Relaxed point defects in Ag2CdSiSe2S2 (C2)

Each is one defect in a periodic cell, named by the atoms that it adds and removes. Nearby atoms may have rearranged, and its site needn't be the most stable one. Unless it was free, the lattice is the bulk crystal's, which may come from another functional.

Ag in place of one S atom (Ag13Cd6S11Se12Si6, charge +2, atomic moments summing to 0.7 μB), loosely relaxed in r2SCAN+rVV10:
48
Lattice="4.0226 -8.4564 5.1818 4.0226 8.4564 5.1818 -4.9163 0 10.1957" pbc="T T T"
Ag 0.114 0.546 0.653
Ag 1.613 -3.023 3.677
Ag 1.765 3.085 4.11
Se -0.281 -1.158 4.178
Cd 3.948 0.169 5.156
Cd 3.885 5.615 5.191
Se 1.826 -4.046 6.082
Se 1.931 1.568 6.148
Ag -0.05 -0.268 6.611
S 4.385 -1.53 7.071
S -1.965 1.28 7.115
S 4.485 4.073 7.113
Si 2.734 -2.694 7.711
Si 2.827 2.916 7.782
S 1.09 -1.54 8.398
S 1.22 4.171 8.417
Ag -0.898 2.92 8.653
Ag -0.988 -2.869 8.869
Ag 5.523 -0.32 8.929
Se 3.502 -4.174 9.298
Se -3.046 -1.181 9.441
Se 3.688 1.607 9.439
Cd 1.515 -5.591 10.328
Cd 1.649 0.151 10.277
Cd 1.753 5.816 10.354
Se -0.335 1.759 11.024
Se -0.441 -4.025 11.148
Se 5.833 -1.418 11.288
Ag -2.079 -0.034 11.563
Ag 3.924 -3.317 11.742
Ag 3.961 2.516 11.873
S 2.082 -1.576 12.158
S 2.1 4.135 12.273
Si 0.358 -8.322 12.807
Si 0.364 -2.65 12.793
Si 0.382 2.994 12.815
Si 6.741 0.027 12.893
S -1.297 4.238 13.247
S -1.342 -1.512 13.417
S 5.125 1.201 13.584
Ag 2.952 -0.025 13.878
Se 1.127 -3.938 14.528
Se 1.06 1.685 14.566
Cd -1.107 -5.125 15.037
Se 3.687 -1.125 16.232
Ag 1.617 -2.675 16.801
Ag 1.641 2.746 16.949
S 2.647 1.231 18.667

Ag in place of one Se atom (Ag13Cd6S12Se11Si6, charge +1), relaxed in r2SCAN+rVV10:
48
Lattice="4.0226 -8.4564 5.1818 4.0226 8.4564 5.1818 -4.9163 0 10.1957" pbc="T T T"
S 0.424 1.416 1.942
Ag 1.596 -2.93 3.59
Ag 1.617 2.552 3.738
Se -0.399 -1.195 4.184
Cd 4.017 0.125 5.18
Se 1.989 -3.975 6.008
Se 1.973 1.605 6.085
Ag 0.013 -0.237 6.59
S -1.957 1.266 7.029
S 4.468 -1.584 7.093
S 4.503 4.107 7.057
Si 2.814 -8.289 7.723
Si 2.839 2.975 7.725
Si 2.785 -2.732 7.757
S 1.139 -1.519 8.363
S 1.141 4.088 8.382
Ag -0.986 -2.812 8.696
Ag 5.551 -0.043 8.667
Ag -0.956 2.726 8.76
Se -2.904 -1.124 9.381
Se 3.634 1.67 9.421
Ag 3.782 -3.923 9.651
Cd 1.581 0.215 10.221
Cd 1.553 -5.553 10.307
Cd 1.598 5.803 10.307
Se -0.402 -3.963 11.049
Se 6.082 -1.065 11.107
Se -0.446 1.651 11.117
Ag -2.448 0.004 11.754
Ag 4.086 2.722 11.806
Ag 4.248 -2.618 12.138
S 2.058 -1.539 12.084
S 2.019 4.109 12.21
Si 0.345 -8.3 12.83
Si 0.378 -2.679 12.781
Si 0.341 2.952 12.823
S -1.292 -1.508 13.39
S 5.146 1.296 13.544
S -1.364 4.093 13.457
Ag 3.08 -0.147 13.875
Se 1.165 -3.953 14.502
Se 1.126 1.606 14.507
Cd -0.892 -5.412 15.321
Cd -0.87 5.783 15.356
Se 3.589 -1.151 16.296
Ag 1.687 2.738 16.815
Ag 1.656 -2.903 16.899
S 2.704 1.34 18.612

Ag in place of one Se atom (Ag13Cd6S12Se11Si6, charge +3), loosely relaxed in r2SCAN+rVV10:
48
Lattice="4.0226 -8.4564 5.1818 4.0226 8.4564 5.1818 -4.9163 0 10.1957" pbc="T T T"
S 0.311 1.471 2.076
Ag 1.582 -2.808 3.547
Ag 1.728 2.641 3.665
Se -0.487 -1.235 4.243
Se 2.005 -3.999 5.936
Se 1.991 1.591 6.061
Ag 0.062 -0.168 6.571
S 4.495 -1.48 6.946
S -1.968 1.175 7.188
S 4.56 3.969 7.198
Si 2.703 -2.494 7.418
Si 2.75 -8.325 7.794
Si -3.677 0.022 7.765
Si 2.8 2.924 7.771
S 1.093 4.088 8.286
S 1.168 -1.486 8.378
Ag -0.91 -2.827 8.636
Ag 5.438 0.013 8.683
Ag -0.919 2.723 8.823
Ag 4.655 -3.11 9.096
Se -2.829 -1.188 9.506
Se 3.523 1.615 9.494
Cd 1.456 5.752 10.253
Cd 1.498 0.209 10.399
Cd 0.992 -5.983 10.532
Se -0.522 -3.957 11.052
Se 6.205 -1.092 11.062
Se -0.521 1.672 11.197
Ag -2.588 0.087 11.85
Ag 4.089 2.77 11.794
Ag 4.314 -2.628 11.893
S 2.055 -1.696 12.035
S 2.012 4.141 12.17
Si 0.352 -2.751 12.799
Si 0.37 2.982 12.837
S -1.279 -1.485 13.384
S 5.029 1.241 13.504
S -1.293 4.175 13.555
Ag 3.033 -0.278 13.794
Se 1.16 -3.987 14.53
Se 1.236 1.637 14.483
Cd -0.894 0.306 15.183
Cd -0.835 -5.505 15.315
Cd -0.697 5.7 15.584
Se 3.541 -1.15 16.333
Ag 1.73 2.591 16.87
Ag 1.647 -2.954 16.957
S 2.707 1.236 18.694

Ag in place of one Se atom (Ag13Cd6S12Se11Si6, charge -1), loosely relaxed in r2SCAN+rVV10:
48
Lattice="4.0226 -8.4564 5.1818 4.0226 8.4564 5.1818 -4.9163 0 10.1957" pbc="T T T"
S 0.486 1.601 2.159
Ag 1.575 -2.837 3.322
Se -0.345 -1.129 4.209
Ag 1.14 2.929 4.39
Cd 3.949 -5.454 5.183
Cd 3.659 5.678 5.152
Se 1.776 -3.971 5.716
Se 2.096 1.373 6.218
Ag -0.298 0.004 6.565
S 4.194 -1.62 7.015
S -2.238 1.401 7.04
S 4.479 3.988 6.996
Si 2.388 -2.8 7.604
Si 2.823 -8.102 7.836
Si 2.883 2.832 7.819
S 0.83 -1.453 8.216
S 1.247 4.008 8.517
S 1.266 -6.891 8.629
Ag -0.969 2.717 8.732
Ag 5.559 -0.362 8.847
Ag -1.151 -2.898 8.999
Ag 4.595 -2.985 9.089
Se -3.16 -1.237 9.468
Se 3.695 1.502 9.5
Cd 2.362 -4.623 9.636
Cd 1.659 -0.071 10.255
Cd 1.656 5.858 10.341
Se -0.015 -4.135 11.039
Se -0.309 1.544 11.073
Se 5.93 -1.064 11.441
Ag 4.196 -3.688 11.601
Ag -2.511 0.126 11.648
Ag 4.087 2.602 11.872
S 2.307 -1.698 12.19
S 2.048 4.119 12.259
Si 0.503 -2.728 12.757
Si 0.384 2.901 12.79
Si 0.272 -8.319 12.892
S -1.207 -1.519 13.237
S -1.405 3.882 13.433
Ag 3.243 -0.036 13.864
Se 1.216 1.609 14.511
Se 1.12 -3.962 14.604
Cd -0.838 0.123 15.195
Se 3.554 -1.198 16.32
Ag 1.853 2.827 16.828
Ag 1.557 -2.874 17.069
S 2.561 1.262 18.674

Ag in place of one Se atom (Ag13Cd6S12Se11Si6, charge +2, atomic moments summing to 0.7 μB), loosely relaxed in r2SCAN+rVV10:
48
Lattice="4.0226 -8.4564 5.1818 4.0226 8.4564 5.1818 -4.9163 0 10.1957" pbc="T T T"
S 0.356 1.425 1.977
Ag 1.562 -2.847 3.619
Ag 1.726 2.536 3.646
Se -0.47 -1.197 4.237
Se 2.058 -3.948 5.995
Se 1.945 1.634 6.06
Ag 0.075 -0.23 6.626
S 4.461 -1.351 6.864
S -1.974 1.167 7.127
S 4.534 4.039 7.152
Si 2.888 -2.585 7.629
Si 2.78 -8.322 7.749
Si 2.814 2.948 7.754
S 1.208 -1.521 8.39
S 1.098 4.065 8.353
Ag -0.895 -2.817 8.644
Ag 5.463 -0.084 8.705
Ag -1.004 2.733 8.789
Ag 4.495 -3.386 9.315
Se -2.849 -1.195 9.446
Se 3.592 1.652 9.461
Cd 1.561 0.199 10.283
Cd 1.494 5.789 10.262
Cd 1.048 -5.944 10.465
Se -0.492 -3.954 11.057
Se 6.148 -1.122 11.082
Se -0.462 1.657 11.137
Ag -2.52 0.063 11.768
Ag 4.145 2.824 11.763
Ag 4.275 -2.618 12.071
S 2.05 -1.612 12.07
S 2.041 4.151 12.162
Si 0.371 -2.72 12.801
Si 0.394 2.979 12.787
Si 0.324 -8.402 12.913
S -1.309 -1.51 13.336
S 5.056 1.246 13.462
S -1.306 4.121 13.497
Ag 3.056 -0.275 13.901
Se 1.203 1.646 14.462
Se 1.167 -3.92 14.57
Cd -0.947 0.308 15.138
Cd -0.869 -5.441 15.296
Cd -0.76 5.712 15.478
Se 3.512 -1.204 16.366
Ag 1.687 2.628 16.858
Ag 1.468 -2.895 17.133
S 2.694 1.264 18.673

Ag in place of one Se atom (Ag13Cd6S12Se11Si6, charge -2, atomic moments summing to 0.6 μB), relaxed in r2SCAN+rVV10:
48
Lattice="4.0226 -8.4564 5.1818 4.0226 8.4564 5.1818 -4.9163 0 10.1957" pbc="T T T"
S 0.521 1.635 2.191
Ag 1.581 -2.814 3.302
Se -0.276 -1.037 4.296
Ag 1.005 2.848 4.489
Cd 3.188 5.588 4.986
Cd 3.936 -5.515 5.174
Se 1.802 -3.988 5.709
Se 2.125 1.38 6.266
Ag -0.267 0.054 6.716
S 4.213 -1.554 6.899
S 4.413 4.112 6.914
S -2.253 1.37 7.157
Si 2.507 -2.786 7.552
Si 2.94 2.858 7.824
Si 2.84 -8.037 7.921
S 0.866 -1.556 8.23
S 1.315 4.028 8.571
S 1.303 -6.791 8.721
Ag -0.957 2.804 8.76
Ag 5.672 -0.467 8.865
Ag -1.286 -2.812 9.049
Ag 4.589 -3.006 9.14
Se -3.396 -1.323 9.521
Se 3.794 1.503 9.477
Cd 2.345 -4.628 9.731
Cd 1.811 -0.165 10.179
Cd 1.762 5.865 10.382
Se -0.075 -4.095 11.022
Se -0.173 1.436 10.955
Ag -2.489 0.178 11.508
Se 5.848 -0.897 11.598
Ag 4.132 -3.77 11.693
Ag 4.12 2.558 11.894
S 2.313 -1.731 12.204
S 2.082 4.09 12.267
Si 0.416 2.816 12.696
Si 0.483 -2.733 12.751
Si 0.24 -8.368 12.924
S -1.219 -1.485 13.139
S -1.399 3.708 13.255
Ag 3.326 0.006 13.806
Se 1.254 1.586 14.461
Se 1.071 -3.945 14.624
Cd -0.816 0.116 15.132
Se 3.604 -1.212 16.288
Ag 1.755 2.929 16.788
Ag 1.611 -2.794 17.121
S 2.527 1.273 18.602

Ag in place of one Cd atom (Ag13Cd5S12Se12Si6, charge -1), relaxed in r2SCAN+rVV10:
48
Lattice="4.0226 -8.4564 5.1818 4.0226 8.4564 5.1818 -4.9163 0 10.1957" pbc="T T T"
S 0.423 1.295 1.898
Ag 1.503 2.685 3.636
Ag 1.534 -2.953 3.69
Se -0.432 -1.206 4.254
Se 2.016 -3.991 6.045
Se 2.015 1.643 6.028
Ag 0.055 -0.123 6.613
S -2.013 1.273 6.998
S 4.461 -1.514 7.121
S 4.491 4.108 7.093
Si 2.822 -8.316 7.74
Si 2.77 -2.681 7.713
Si 2.812 2.959 7.727
S 1.103 -1.516 8.377
S 1.122 4.093 8.354
Ag -0.977 2.725 8.741
Ag -0.96 -2.939 8.763
Ag 5.566 -0.095 8.84
Se -2.885 -1.167 9.34
Se 3.583 -3.993 9.423
Se 3.597 1.655 9.438
Cd 1.566 -5.487 10.27
Cd 1.563 0.172 10.272
Cd 1.564 5.776 10.274
Se -0.448 -3.997 11.13
Se -0.471 1.645 11.123
Se 6.031 -1.182 11.224
Ag -2.45 -0.108 11.744
Ag 4.077 -2.939 11.793
Ag 4.122 2.732 11.818
S 2.024 -1.508 12.177
S 2.013 4.092 12.192
Si 0.311 -8.316 12.816
Si 0.366 -2.685 12.837
Si 0.324 2.958 12.821
S -1.328 -1.529 13.443
S -1.352 4.114 13.454
S 5.138 1.265 13.554
Ag 3.07 -0.13 13.96
Se 1.129 -3.994 14.502
Se 1.122 1.649 14.525
Ag -0.888 -5.473 15.371
Cd -0.888 0.128 15.372
Cd -0.883 5.802 15.371
Se 3.56 -1.217 16.314
Ag 1.568 -2.966 16.861
Ag 1.635 2.67 16.92
S 2.706 1.289 18.662

Cd in place of one S atom (Ag12Cd7S11Se12Si6, charge +2), relaxed in r2SCAN+rVV10:
48
Lattice="4.0226 -8.4564 5.1818 4.0226 8.4564 5.1818 -4.9163 0 10.1957" pbc="T T T"
Cd 0.717 1.483 2.014
Ag 1.607 -3.064 3.639
Ag 1.755 3.094 4.095
Se -0.355 -1.25 4.192
Cd 3.967 0.145 5.193
Cd 3.97 5.73 5.245
Se 1.887 -4.089 6.053
Se 1.928 1.552 6.133
Ag -0.036 -0.289 6.6
S 4.428 -1.583 7.062
S -1.988 1.237 7.086
S 4.483 4.04 7.077
Si 2.756 -2.717 7.685
Si 2.801 2.936 7.764
S 1.119 -1.565 8.385
S 1.185 4.191 8.366
Ag -0.894 2.885 8.543
Ag -1.034 -2.8 8.842
Ag 5.447 -0.218 8.854
Se 3.493 -4.174 9.32
Se 3.621 1.624 9.44
Se -3.001 -1.145 9.473
Cd 1.586 0.157 10.276
Cd 1.492 -5.587 10.365
Cd 1.638 5.765 10.379
Se -0.38 1.838 11.017
Se -0.456 -3.994 11.126
Se 5.929 -1.263 11.215
Ag -1.941 -0.079 11.546
Ag 4.006 -3.159 11.67
Ag 3.982 2.543 11.863
S 2.074 -1.551 12.158
S 2.095 4.121 12.29
Si 0.373 -2.661 12.788
Si 0.32 -8.314 12.877
Si 0.381 2.994 12.854
Si 6.65 -0.022 12.955
S -1.27 4.257 13.337
S -1.336 -1.536 13.438
S 5.072 1.204 13.609
Ag 2.925 -0.092 13.956
Se 1.151 -3.974 14.496
Se 1.057 1.664 14.578
Cd -1.091 -5.182 14.932
Se 3.647 -1.142 16.303
Ag 1.645 -2.785 16.779
Ag 1.685 2.708 16.964
S 2.608 1.205 18.709

Cd in place of one S atom (Ag12Cd7S11Se12Si6, charge -2), loosely relaxed in r2SCAN+rVV10:
48
Lattice="4.0226 -8.4564 5.1818 4.0226 8.4564 5.1818 -4.9163 0 10.1957" pbc="T T T"
Cd 0.453 1.42 1.858
Ag 1.371 -2.759 3.543
Ag 2.116 2.431 3.686
Se -0.628 -1.259 4.33
Cd 3.511 0.188 4.82
Cd 4.003 5.869 5.26
Se 1.9 -3.87 5.897
Se 1.792 1.754 6.251
Ag 0.035 -0.282 6.685
S 4.267 -1.403 6.954
S -2.029 1.217 7.018
S 4.482 4.08 7.047
Si 2.725 -2.707 7.644
Si 2.803 3.012 7.831
S 1.112 -1.587 8.489
Ag -0.939 2.815 8.549
S 1.17 4.224 8.463
Ag 5.598 -0.322 8.798
Ag -1.236 -2.591 9.029
Se 3.7 -4.241 9.113
Se 3.785 1.708 9.436
Se -3.017 -0.824 9.693
Cd 1.692 -5.712 10.085
Cd 1.796 0.195 10.232
Cd 1.549 5.684 10.543
Se -0.239 -4.152 10.977
Se -0.159 1.815 10.985
Se 5.784 -1.42 11.185
Ag 3.924 -3.382 11.594
Ag 4.251 2.703 11.859
S 2.143 -1.563 12.063
Ag -2.009 0.386 12.207
S 2.218 4.123 12.46
Si 0.492 -2.776 12.654
Si 0.26 -8.268 12.912
Si 6.584 -0.014 12.885
Si 0.464 2.992 12.858
S -1.271 -1.788 13.224
S -1.161 4.271 13.414
S 4.829 1.037 13.585
Ag 2.768 -0.331 14.143
Se 1.369 -3.802 14.459
Se 0.928 1.548 14.57
Cd -0.691 -5.251 15.341
Se 3.539 -1.272 16.501
Ag 1.697 2.756 16.776
Ag 1.367 -2.857 17.032
S 2.593 1.341 18.6

Cd in place of one S atom (Ag12Cd7S11Se12Si6, charge +1, atomic moments summing to 0.6 μB), relaxed in r2SCAN+rVV10:
48
Lattice="4.0226 -8.4564 5.1818 4.0226 8.4564 5.1818 -4.9163 0 10.1957" pbc="T T T"
Cd 0.63 1.535 1.975
Ag 1.566 -3.053 3.66
Ag 1.774 3.065 4.03
Se -0.419 -1.293 4.232
Cd 3.926 0.128 5.166
Cd 3.933 5.788 5.25
Se 1.967 -4.118 6.028
Se 1.913 1.566 6.117
Ag -0.06 -0.3 6.607
S 4.484 4.065 7.05
S 4.418 -1.57 7.067
S -2.006 1.251 7.064
Si 2.763 -2.742 7.683
Si 2.816 2.944 7.741
S 1.137 -1.563 8.374
S 1.191 4.159 8.379
Ag -0.924 2.876 8.545
Ag -1.045 -2.736 8.83
Ag 5.529 -0.281 8.875
Se 3.498 -4.177 9.337
Se 3.697 1.634 9.39
Se -3.011 -1.109 9.488
Cd 1.652 0.202 10.219
Cd 1.462 -5.61 10.293
Cd 1.622 5.725 10.415
Se -0.305 1.845 11.005
Se -0.457 -3.984 11.095
Se 5.86 -1.307 11.251
Ag -1.983 0.019 11.563
Ag 3.932 -3.182 11.727
Ag 4.04 2.535 11.834
S 2.037 -1.51 12.101
S 2.146 4.098 12.321
Si 0.347 -2.621 12.742
Si 0.308 -8.302 12.879
Si 0.417 2.985 12.86
Si 6.662 0.005 12.955
S -1.378 -1.523 13.397
S -1.213 4.263 13.36
S 4.984 1.14 13.624
Ag 2.863 -0.18 14.004
Se 1.209 -3.866 14.446
Se 1.041 1.639 14.594
Cd -0.858 -5.267 15.114
Se 3.623 -1.182 16.354
Ag 1.6 -2.834 16.841
Ag 1.685 2.73 16.954
S 2.621 1.253 18.705

Cd in place of one S atom (Ag12Cd7S11Se12Si6, charge -1, atomic moments summing to 0.5 μB), loosely relaxed in r2SCAN+rVV10:
48
Lattice="4.0226 -8.4564 5.1818 4.0226 8.4564 5.1818 -4.9163 0 10.1957" pbc="T T T"
Cd 0.464 1.395 1.943
Ag 1.362 -2.864 3.597
Ag 2.137 2.476 3.674
Se -0.585 -1.202 4.251
Cd 3.659 0.213 4.906
Cd 4.002 5.902 5.27
Se 1.946 -3.989 5.914
Se 1.817 1.7 6.181
Ag 0.007 -0.322 6.667
S 4.309 -1.442 6.969
S -2.003 1.242 7.028
S 4.48 4.072 7.024
Si 2.762 -2.741 7.641
Si 2.807 2.988 7.782
S 1.125 -1.628 8.448
S 1.184 4.204 8.421
Ag -0.946 2.864 8.557
Ag 5.593 -0.32 8.811
Ag -1.217 -2.621 9.023
Se 3.671 -4.266 9.138
Se 3.767 1.669 9.389
Se -2.987 -0.831 9.687
Cd 1.62 -5.662 10.138
Cd 1.783 0.155 10.219
Cd 1.604 5.72 10.476
Se -0.319 -4.104 11.048
Se -0.13 1.843 10.978
Se 5.749 -1.423 11.188
Ag 3.884 -3.389 11.604
Ag 4.16 2.655 11.809
S 2.1 -1.585 12.094
Ag -1.975 0.429 12.149
S 2.227 4.168 12.419
Si 0.419 -2.728 12.719
Si 6.498 0.028 12.844
Si 0.484 3.035 12.843
Si 0.303 -8.268 12.922
S -1.344 -1.691 13.288
S -1.14 4.294 13.427
S 4.785 1.081 13.6
Ag 2.769 -0.345 14.128
Se 1.272 -3.833 14.512
Se 0.989 1.588 14.552
Cd -0.754 -5.318 15.28
Se 3.594 -1.244 16.481
Ag 1.689 2.723 16.825
Ag 1.459 -2.808 17.034
S 2.614 1.32 18.646

Cd in place of one Se atom (Ag12Cd7S12Se11Si6, charge +2), loosely relaxed in r2SCAN+rVV10:
48
Lattice="4.0226 -8.4564 5.1818 4.0226 8.4564 5.1818 -4.9163 0 10.1957" pbc="T T T"
S 0.396 1.463 1.976
Ag 1.565 -2.838 3.454
Ag 1.686 2.483 3.768
Se -0.409 -1.178 4.215
Se 2.006 -3.907 5.916
Se 1.988 1.562 6.12
Ag -0.002 -0.242 6.623
S 4.547 -1.536 7.062
S -1.973 1.213 7.135
S 4.56 4.021 7.054
Si 2.786 -2.58 7.557
Si 2.811 -8.288 7.744
Si 2.867 2.951 7.744
S 1.199 -1.487 8.392
S 1.179 4.092 8.373
Ag -0.986 -2.676 8.552
Ag 5.51 -0.039 8.758
Ag -0.908 2.759 8.763
Se -2.918 -1.147 9.461
Se 3.648 1.685 9.471
Cd 3.769 -4.004 9.608
Cd 1.601 0.271 10.293
Cd 1.577 5.806 10.306
Cd 1.095 -5.863 10.48
Se -0.445 -3.844 10.973
Se 6.116 -1.09 11.135
Se -0.458 1.667 11.124
Ag -2.475 0.064 11.804
Ag 4.125 2.832 11.809
Ag 4.259 -2.641 12.118
S 2.076 -1.57 12.057
S 2.014 4.125 12.204
Si 0.381 -2.677 12.778
Si 0.343 2.964 12.825
Si 0.316 -8.358 12.904
S -1.273 -1.487 13.389
S 5.108 1.297 13.496
S -1.365 4.095 13.473
Ag 3.09 -0.217 13.865
Se 1.16 -3.978 14.473
Se 1.171 1.599 14.472
Cd -0.884 -5.436 15.296
Cd -0.864 0.172 15.343
Cd -0.854 5.727 15.415
Se 3.581 -1.154 16.321
Ag 1.81 2.716 16.747
Ag 1.686 -2.958 16.862
S 2.68 1.32 18.616

Cd in place of one Se atom (Ag12Cd7S12Se11Si6, charge +1, atomic moments summing to 0.5 μB), relaxed in r2SCAN+rVV10:
48
Lattice="4.0226 -8.4564 5.1818 4.0226 8.4564 5.1818 -4.9163 0 10.1957" pbc="T T T"
S 0.376 1.469 1.952
Ag 1.575 -2.859 3.473
Ag 1.661 2.499 3.757
Se -0.398 -1.17 4.177
Cd 4.011 5.728 5.211
Se 1.991 -3.888 5.912
Se 2.001 1.564 6.118
Ag -0.027 -0.238 6.583
S 4.565 -1.49 6.995
S 4.542 4.036 7.049
S -1.98 1.193 7.18
Si 2.859 -2.608 7.601
Si 2.782 -8.268 7.732
Si 2.864 2.944 7.745
S 1.195 -1.477 8.328
S 1.191 4.089 8.405
Ag -0.961 -2.714 8.611
Ag 5.495 -0.062 8.751
Ag -0.899 2.753 8.785
Se -2.945 -1.185 9.456
Se 3.645 1.686 9.479
Cd 3.617 -4.078 9.65
Cd 1.584 0.229 10.226
Cd 1.614 5.819 10.316
Cd 1.456 -5.706 10.494
Se -0.409 -3.917 10.993
Se 6.062 -1.098 11.146
Se -0.445 1.651 11.134
Ag -2.498 0.058 11.775
Ag 4.159 2.811 11.83
Ag 4.209 -2.708 12.106
S 2.064 -1.538 12.072
S 2.027 4.125 12.208
Si 0.371 -2.67 12.751
Si 0.35 2.97 12.822
Si 0.306 -8.365 12.905
S -1.28 -1.478 13.363
S -1.374 4.096 13.449
S 5.113 1.308 13.564
Ag 3.078 -0.182 13.881
Se 1.151 -3.974 14.454
Se 1.171 1.635 14.488
Cd -0.92 -5.398 15.285
Cd -0.859 0.185 15.319
Se 3.593 -1.163 16.314
Ag 1.671 -2.949 16.842
Ag 1.788 2.721 16.799
S 2.67 1.302 18.638

Cd in place of one Ag atom (Ag11Cd7S12Se12Si6, charge +1), loosely relaxed in r2SCAN+rVV10:
48
Lattice="4.0226 -8.4564 5.1818 4.0226 8.4564 5.1818 -4.9163 0 10.1957" pbc="T T T"
S 0.48 1.298 1.925
Ag 1.492 -2.966 3.691
Ag 1.491 2.723 3.704
Se -0.408 -1.177 4.25
Cd 4.008 0.175 5.225
Cd 3.968 5.73 5.195
Se 2.002 -4.03 6.042
Se 1.977 1.642 6.054
Ag 0.045 -0.127 6.632
S -2.009 1.28 7.02
S 4.469 -1.543 7.083
S 4.483 4.088 7.102
Si 2.804 -8.341 7.735
Si 2.792 -2.689 7.721
Si 2.791 2.961 7.74
S 1.098 -1.56 8.351
S 1.122 4.125 8.371
Ag -0.969 2.768 8.692
Ag -0.913 -3.023 8.761
Ag 5.513 -0.122 8.827
Se -2.901 -1.253 9.329
Se 3.59 -3.979 9.438
Se 3.601 1.651 9.434
Cd 1.613 0.116 10.231
Cd 1.576 -5.479 10.279
Cd 1.577 5.799 10.283
Se -0.47 -4.016 11.15
Se -0.411 1.678 11.067
Se 6.028 -1.17 11.208
Cd -2.328 -0.041 11.593
Ag 4.07 -2.926 11.811
Ag 4.064 2.679 11.821
S 2.006 -1.506 12.194
S 2.003 4.084 12.189
Si 0.33 -8.302 12.829
Si 0.338 -2.667 12.802
Si 0.339 2.95 12.861
S -1.379 -1.507 13.436
S 5.169 1.284 13.548
S -1.356 4.083 13.45
Ag 3.111 -0.127 13.952
Se 1.125 -3.95 14.523
Se 1.129 1.609 14.526
Cd -0.886 -5.455 15.348
Se 3.573 -1.183 16.333
Ag 1.621 -2.935 16.905
Ag 1.607 2.658 16.909
S 2.678 1.274 18.673

Cd in place of one Si atom (Ag12Cd7S12Se12Si5, charge -2), loosely relaxed in r2SCAN+rVV10:
48
Lattice="4.0226 -8.4564 5.1818 4.0226 8.4564 5.1818 -4.9163 0 10.1957" pbc="T T T"
S 0.833 1.423 1.842
Ag 1.527 -3.034 3.685
Ag 1.559 2.749 3.743
Se -0.285 -1.321 4.474
Cd 3.956 5.834 5.121
Cd 3.852 0.185 5.156
Se 2.068 -4.083 6.04
Se 1.901 1.67 6.107
Ag 0.005 -0.176 6.751
S 4.407 -1.546 7.014
S -2.029 1.323 7
S 4.464 4.13 7.034
Cd 2.803 -8.259 7.72
Si 2.793 -2.738 7.73
Si 2.797 3.011 7.728
S 1.176 -1.551 8.448
S 1.13 4.128 8.426
Ag 5.569 -0.171 8.718
Ag -0.934 2.694 8.745
Ag -0.911 -2.915 8.751
Se -2.89 -1.198 9.301
Se 3.518 -4.074 9.428
Se 3.693 1.681 9.358
Cd 1.396 -5.492 10.215
Cd 1.742 0.185 10.295
Cd 1.642 5.842 10.327
Se 5.884 -1.334 10.982
Se -0.33 1.622 11.088
Se -0.521 -3.94 11.165
Ag -2.26 -0.178 11.634
Ag 4.013 2.742 11.736
Ag 4.059 -3.032 11.785
S 2.034 -1.537 12.189
S 1.99 4.129 12.235
Si 0.337 -8.294 12.828
Si 0.34 -2.644 12.827
Si 0.337 2.952 12.825
S -1.322 4.121 13.416
S -1.359 -1.544 13.467
S 4.768 1.408 13.616
Ag 2.931 -0.176 14.03
Se 1.201 -3.933 14.496
Se 1.007 1.628 14.567
Cd -0.723 -5.488 15.434
Se 3.567 -1.204 16.358
Ag 1.575 -2.913 16.914
Ag 1.605 2.689 16.916
S 2.699 1.319 18.658

Cd in place of one Si atom (Ag12Cd7S12Se12Si5, charge -1, atomic moments summing to 0.7 μB), loosely relaxed in r2SCAN+rVV10:
48
Lattice="4.0226 -8.4564 5.1818 4.0226 8.4564 5.1818 -4.9163 0 10.1957" pbc="T T T"
S 0.785 1.383 1.857
Ag 1.524 -3.032 3.719
Ag 1.529 2.708 3.739
Se -0.273 -1.345 4.549
Cd 3.854 0.176 5.156
Se 2.063 -4.075 6.056
Se 1.91 1.684 6.112
Ag -0.02 -0.107 6.802
S 4.416 -1.548 7.022
S -2.041 1.341 6.997
S 4.459 4.177 7.047
Cd 2.798 -8.398 7.704
Si 2.79 -2.71 7.736
Si 2.797 3.031 7.732
S 1.16 -1.548 8.444
S 1.142 4.187 8.418
Ag 5.595 -0.082 8.644
Ag -0.885 2.727 8.691
Ag -0.926 -2.909 8.765
Se -2.883 -1.176 9.326
Se 3.517 -4.08 9.407
Se 3.678 1.692 9.364
Cd 1.377 -5.498 10.191
Cd 1.733 0.171 10.302
Cd 1.624 5.83 10.4
Se 5.869 -1.364 10.879
Se -0.333 1.63 11.06
Se -0.531 -3.965 11.165
Ag 4.072 -3.041 11.743
Ag -2.237 -0.132 11.68
Ag 4.049 2.725 11.74
S 2.037 -1.564 12.188
S 2.005 4.097 12.256
Si 0.338 -8.3 12.835
Si 0.341 -2.672 12.827
Si 0.333 2.933 12.824
S -1.344 4.088 13.397
S -1.355 -1.567 13.471
S 4.816 1.374 13.592
Ag 2.917 -0.131 13.988
Se 1.209 -3.954 14.501
Se 1.005 1.632 14.588
Cd -0.939 5.809 15.255
Cd -0.706 -5.481 15.468
Se 3.56 -1.173 16.341
Ag 1.591 -2.901 16.902
Ag 1.563 2.702 16.963
S 2.715 1.34 18.675
